Relaxed structures: P63/mmc Mg(0001) on I41md TaAs(103)

13 cells of Mg(0001) on 4 of TaAs(103), with [4-510] along [3-1-1]; the film is strained by +0.5% and −4.1% in the plane and +0.9% along its normal. The learned potential PET-MAD placed the film on the substrate, for up to three pairs of terminations. DFT then relaxed up to 6 Å on each side of the interface, with the rest of the substrate held and the rest of the film rigid, and the same atoms of each slab alone.

The interface (As40Mg65Ta40), relaxed in r2SCAN+rVV10:
145
Lattice="1.7187 7.7868 0 -13.7497 0 0 0 0 38.4" pbc="T T F"
As -10.313 0.533 7.305
As -6.875 0.533 7.305
As -3.438 0.533 7.305
As 0 0.533 7.305
Ta -12.031 2.398 7.706
Ta -8.593 2.398 7.706
Ta -5.156 2.398 7.706
Ta -1.719 2.398 7.706
Ta -12.033 5.934 8.001
Ta -8.596 5.934 8.001
Ta -5.158 5.934 8.001
Ta -1.721 5.934 8.001
As -10.312 4.126 8.382
As -6.875 4.126 8.382
As -3.438 4.126 8.382
As 0 4.126 8.382
Ta -12.03 0.267 9.495
Ta -8.593 0.267 9.495
Ta -5.156 0.267 9.495
Ta -1.718 0.267 9.495
Ta -12.032 3.514 10.341
Ta -8.595 3.514 10.341
Ta -5.157 3.514 10.341
Ta -1.72 3.514 10.341
As -12.032 6.179 10.446
As -8.595 6.179 10.446
As -5.157 6.179 10.446
As -1.72 6.179 10.446
As -10.312 1.625 11.009
As -6.875 1.625 11.009
As -3.437 1.625 11.009
As 0 1.625 11.009
Ta -10.312 5.689 12.309
Ta -6.875 5.689 12.309
Ta -3.437 5.689 12.309
Ta 0 5.689 12.309
Ta -12.031 1.227 12.953
Ta -8.594 1.227 12.953
Ta -5.156 1.227 12.953
Ta -1.719 1.227 12.953
As -12.031 3.83 12.96
As -8.594 3.83 12.96
As -5.156 3.83 12.96
As -1.719 3.83 12.96
As -12.031 7.154 13.604
As -8.594 7.154 13.604
As -5.156 7.154 13.604
As -1.719 7.154 13.604
Ta -10.309 3.397 14.869
Ta -6.869 3.412 14.88
Ta -3.439 3.413 14.89
Ta -0.011 3.394 14.874
As -12.033 1.534 15.519
As -8.585 1.542 15.519
As -5.15 1.542 15.532
As -1.742 1.539 15.536
Ta -10.304 6.723 15.54
Ta -0.013 6.724 15.529
Ta -6.874 6.72 15.551
Ta -3.431 6.729 15.582
As -12.041 4.883 16.098
As -8.598 4.86 16.182
As -5.151 4.876 16.193
As -1.714 4.867 16.2
Ta -10.291 1.106 17.416
Ta -6.873 1.113 17.412
Ta -0.008 1.074 17.402
Ta -3.456 1.105 17.46
Ta -10.424 4.368 17.993
Ta 0.097 4.394 18.024
Ta -3.425 4.406 18.068
Ta -6.885 4.506 18.073
As -10.26 7.001 18.143
As 0.011 7.043 18.11
As -6.862 7.101 18.154
As -3.488 7.036 18.253
As -12.044 2.454 18.746
As -5.219 2.632 18.745
As -1.671 2.607 18.746
As -8.584 2.676 18.739
Mg -12.085 6.185 19.994
Mg -1.48 7.228 20.268
Mg -11.335 0.276 20.516
Mg -6.028 0.668 20.513
Mg -9.088 4.848 20.552
Mg -0.419 1.345 20.687
Mg -6.751 6.547 20.706
Mg -3.441 2.454 20.766
Mg -1.025 4.38 20.825
Mg -3.932 5.48 20.757
Mg -6.365 3.627 20.943
Mg -11.724 3.501 21.035
Mg -8.877 1.739 21.083
Mg 0.349 7.339 23.029
Mg -10.555 6.154 23.062
Mg -4.241 0.755 23.2
Mg -9.744 0.105 23.348
Mg -12.561 1.389 23.329
Mg -5.075 6.789 23.276
Mg -7.109 1.983 23.438
Mg -1.721 2.57 23.373
Mg -4.61 3.785 23.422
Mg -7.578 4.962 23.398
Mg -2.16 5.597 23.376
Mg -10.049 3.182 23.463
Mg 0.712 4.407 23.493
Mg -11.43 0.033 25.983
Mg -6.009 0.632 25.983
Mg -0.588 1.231 25.983
Mg -8.918 1.83 25.983
Mg -3.497 2.429 25.983
Mg -11.826 3.028 25.983
Mg -6.406 3.627 25.983
Mg -0.985 4.226 25.983
Mg -9.314 4.825 25.983
Mg -3.894 5.424 25.983
Mg -12.223 6.023 25.983
Mg -6.802 6.622 25.983
Mg -1.382 7.221 25.983
Mg -9.672 0.197 28.597
Mg -4.251 0.796 28.597
Mg -12.58 1.395 28.597
Mg -7.16 1.994 28.597
Mg -1.739 2.593 28.597
Mg -10.069 3.192 28.597
Mg -4.648 3.791 28.597
Mg 0.773 4.39 28.597
Mg -7.556 4.989 28.597
Mg -2.136 5.588 28.597
Mg -10.465 6.187 28.597
Mg -5.045 6.786 28.597
Mg 0.376 7.385 28.597
Mg -11.429 0.033 31.233
Mg -6.009 0.632 31.233
Mg -0.588 1.231 31.233
Mg -8.917 1.83 31.233
Mg -3.497 2.429 31.233
Mg -11.826 3.028 31.233
Mg -6.405 3.627 31.233
Mg -0.985 4.226 31.233
Mg -9.314 4.825 31.233
Mg -3.893 5.424 31.233
Mg -12.222 6.023 31.233
Mg -6.802 6.622 31.233
Mg -1.381 7.221 31.233

The strained slab of P63/mmc Mg(0001) alone (Mg65), relaxed in r2SCAN+rVV10:
65
Lattice="1.7187 7.7868 0 -13.7497 0 0 0 0 24" pbc="T T F"
Mg -11.445 0.069 6.708
Mg -6.025 0.668 6.709
Mg -0.604 1.266 6.708
Mg -8.934 1.866 6.708
Mg -3.512 2.464 6.708
Mg -11.842 3.063 6.71
Mg -6.422 3.663 6.707
Mg -1.001 4.261 6.709
Mg -9.33 4.861 6.706
Mg -3.909 5.46 6.709
Mg -12.239 6.058 6.709
Mg -6.818 6.658 6.709
Mg -1.397 7.256 6.708
Mg -9.696 0.191 9.386
Mg -4.275 0.789 9.386
Mg -12.604 1.389 9.386
Mg -7.184 1.987 9.385
Mg -1.763 2.586 9.386
Mg -10.092 3.186 9.386
Mg -4.672 3.784 9.385
Mg 0.749 4.384 9.386
Mg -7.58 4.982 9.385
Mg -2.16 5.581 9.386
Mg -10.488 6.181 9.386
Mg -5.068 6.779 9.386
Mg 0.353 7.378 9.386
Mg -11.445 0.049 11.999
Mg -6.025 0.648 11.999
Mg -0.604 1.247 11.999
Mg -8.933 1.846 11.999
Mg -3.513 2.445 11.999
Mg -11.842 3.044 11.999
Mg -6.422 3.643 11.999
Mg -1.001 4.242 11.999
Mg -9.33 4.841 11.999
Mg -3.91 5.44 11.999
Mg -12.239 6.039 11.999
Mg -6.818 6.638 11.999
Mg -1.398 7.237 11.999
Mg -9.688 0.214 14.613
Mg -4.267 0.813 14.613
Mg -12.596 1.412 14.613
Mg -7.176 2.011 14.613
Mg -1.755 2.61 14.613
Mg -10.084 3.209 14.613
Mg -4.664 3.808 14.613
Mg 0.757 4.407 14.613
Mg -7.572 5.005 14.613
Mg -2.152 5.605 14.613
Mg -10.481 6.204 14.613
Mg -5.061 6.802 14.613
Mg 0.36 7.401 14.613
Mg -11.445 0.05 17.249
Mg -6.025 0.649 17.249
Mg -0.604 1.248 17.249
Mg -8.933 1.847 17.249
Mg -3.513 2.446 17.249
Mg -11.842 3.045 17.249
Mg -6.421 3.644 17.249
Mg -1.001 4.243 17.249
Mg -9.33 4.842 17.249
Mg -3.909 5.441 17.249
Mg -12.238 6.04 17.249
Mg -6.818 6.639 17.249
Mg -1.397 7.238 17.249
